Relaxed structures: P-3m1 TiS2(0001) on I41/amd ZrSiO4(100)

4 cells of TiS2(0001) on 1 of ZrSiO4(100), with [1-100] along [001]; the film is strained by +1.4% and −3.2% in the plane and +1.1% along its normal. The learned potential PET-MAD placed the film on the substrate, for up to three pairs of terminations. DFT then relaxed up to 6 Å on each side of the interface, with the rest of the substrate held and the rest of the film rigid, and the same atoms of each slab alone.

The interface (48 O, 32 S, 12 Si, 16 Ti and 12 Zr atoms), relaxed in r2SCAN+rVV10:
120
Lattice="5.9897 0 0 0 6.6055 0 0 0 56" pbc="T T F"
O 4.749 3.301 7.384
O 5.731 6.604 7.382
O 3.387 1.187 8.428
O 1.107 2.111 8.426
Si 5.958 3.301 8.441
O 1.106 4.492 8.425
O 3.385 5.413 8.425
Si 4.524 6.603 8.442
Zr 3.065 3.301 8.603
Zr 1.425 6.603 8.602
O 4.981 3.302 9.79
O 5.503 6.604 9.789
O 2.592 3.302 10.64
O 1.899 6.604 10.64
Zr 5.971 0 11.853
O 4.055 1.22 11.86
O 0.436 2.082 11.86
Si 1.505 3.302 11.857
Zr 4.512 3.303 11.853
O 0.436 4.522 11.861
O 4.056 5.385 11.861
Si 2.987 6.604 11.856
O 1.922 0 13.075
O 2.571 3.303 13.075
O 5.565 0 13.941
O 4.917 3.303 13.941
Zr 1.497 0 15.159
Si 4.492 0 15.159
O 3.419 1.218 15.159
O 1.073 2.085 15.159
Si 0 3.303 15.159
Zr 2.995 3.303 15.159
O 1.073 4.521 15.159
O 3.419 5.387 15.159
O 5.565 0 16.378
O 4.917 3.303 16.378
O 1.922 0 17.244
O 2.571 3.303 17.244
Zr 0 0 18.462
Si 2.995 0 18.462
O 4.068 1.218 18.462
O 0.424 2.085 18.462
Si 1.497 3.303 18.462
Zr 4.492 3.303 18.462
O 0.424 4.521 18.462
O 4.068 5.387 18.462
O 1.922 0 19.68
O 2.571 3.303 19.68
O 5.565 0 20.547
O 4.917 3.303 20.547
Zr 1.513 -0.001 21.763
Si 4.499 -0.001 21.766
O 3.432 1.221 21.761
O 1.06 2.08 21.76
Zr 2.98 3.302 21.76
Si 5.983 3.302 21.765
O 1.06 4.524 21.76
O 3.432 5.384 21.761
O 4.899 3.302 22.985
O 5.582 6.604 22.988
O 2.513 3.301 23.812
O 1.98 6.603 23.819
Zr 4.441 3.3 25.031
Zr 0.046 6.603 25.038
Si 1.52 3.3 25.131
Si 2.966 6.603 25.143
O 4.096 1.19 25.174
O 0.392 2.107 25.161
O 0.392 4.493 25.162
O 4.096 5.41 25.174
O 2.718 3.3 26.204
O 1.764 6.603 26.212
S 5.281 3.295 28.421
S 5.303 6.598 28.414
S 2.32 1.645 28.526
S 2.32 4.946 28.526
Ti 0.346 1.643 29.857
Ti 3.309 3.295 29.941
Ti 0.346 4.948 29.857
Ti 3.302 6.598 29.916
S 4.361 1.639 31.313
S 1.312 3.295 31.301
S 4.361 4.952 31.313
S 1.316 6.598 31.3
S 2.365 1.641 34.23
S 5.36 3.293 34.23
S 2.365 4.944 34.23
S 5.36 6.595 34.23
Ti 0.382 1.641 35.652
Ti 3.377 3.292 35.652
Ti 0.382 4.944 35.652
Ti 3.377 6.595 35.652
S 4.387 1.641 37.073
S 1.393 3.292 37.073
S 4.387 4.944 37.073
S 1.393 6.595 37.073
S 2.365 1.641 40.017
S 5.36 3.293 40.017
S 2.365 4.944 40.017
S 5.36 6.595 40.017
Ti 0.382 1.641 41.439
Ti 3.377 3.292 41.439
Ti 0.382 4.944 41.439
Ti 3.377 6.595 41.439
S 4.387 1.641 42.861
S 1.393 3.292 42.861
S 4.387 4.944 42.861
S 1.393 6.595 42.861
S 2.425 1.637 45.788
S 5.42 3.288 45.788
S 2.425 4.94 45.788
S 5.42 6.591 45.788
Ti 0.44 1.629 47.205
Ti 3.435 3.281 47.205
Ti 0.44 4.932 47.205
Ti 3.435 6.583 47.205
S 4.449 1.636 48.63
S 1.455 3.287 48.63
S 4.449 4.939 48.63
S 1.455 6.59 48.63

The strained slab of P-3m1 TiS2(0001) alone (32 S and 16 Ti atoms), relaxed in r2SCAN+rVV10:
48
Lattice="5.9897 0 0 0 6.6055 0 0 0 33.6" pbc="T T F"
S 2.305 1.635 6.713
S 5.3 3.287 6.713
S 2.305 4.938 6.713
S 5.3 6.589 6.713
Ti 0.325 1.634 8.137
Ti 3.32 3.286 8.137
Ti 0.325 4.937 8.137
Ti 3.32 6.589 8.137
S 4.331 1.635 9.556
S 1.336 3.287 9.556
S 4.331 4.938 9.556
S 1.336 6.59 9.556
S 2.365 1.634 12.487
S 5.36 3.286 12.487
S 2.365 4.937 12.487
S 5.36 6.588 12.487
Ti 0.383 1.634 13.909
Ti 3.377 3.286 13.909
Ti 0.383 4.937 13.909
Ti 3.377 6.588 13.909
S 4.388 1.634 15.33
S 1.393 3.286 15.33
S 4.388 4.937 15.33
S 1.393 6.588 15.33
S 2.365 1.634 18.274
S 5.36 3.286 18.274
S 2.365 4.937 18.274
S 5.36 6.588 18.274
Ti 0.383 1.634 19.696
Ti 3.377 3.286 19.696
Ti 0.383 4.937 19.696
Ti 3.377 6.588 19.696
S 4.388 1.634 21.118
S 1.393 3.286 21.118
S 4.388 4.937 21.118
S 1.393 6.588 21.118
S 2.425 1.63 24.045
S 5.42 3.281 24.045
S 2.425 4.933 24.045
S 5.42 6.584 24.045
Ti 0.44 1.623 25.462
Ti 3.435 3.274 25.462
Ti 0.44 4.925 25.462
Ti 3.435 6.577 25.462
S 4.45 1.629 26.887
S 1.455 3.281 26.887
S 4.45 4.932 26.887
S 1.455 6.583 26.887
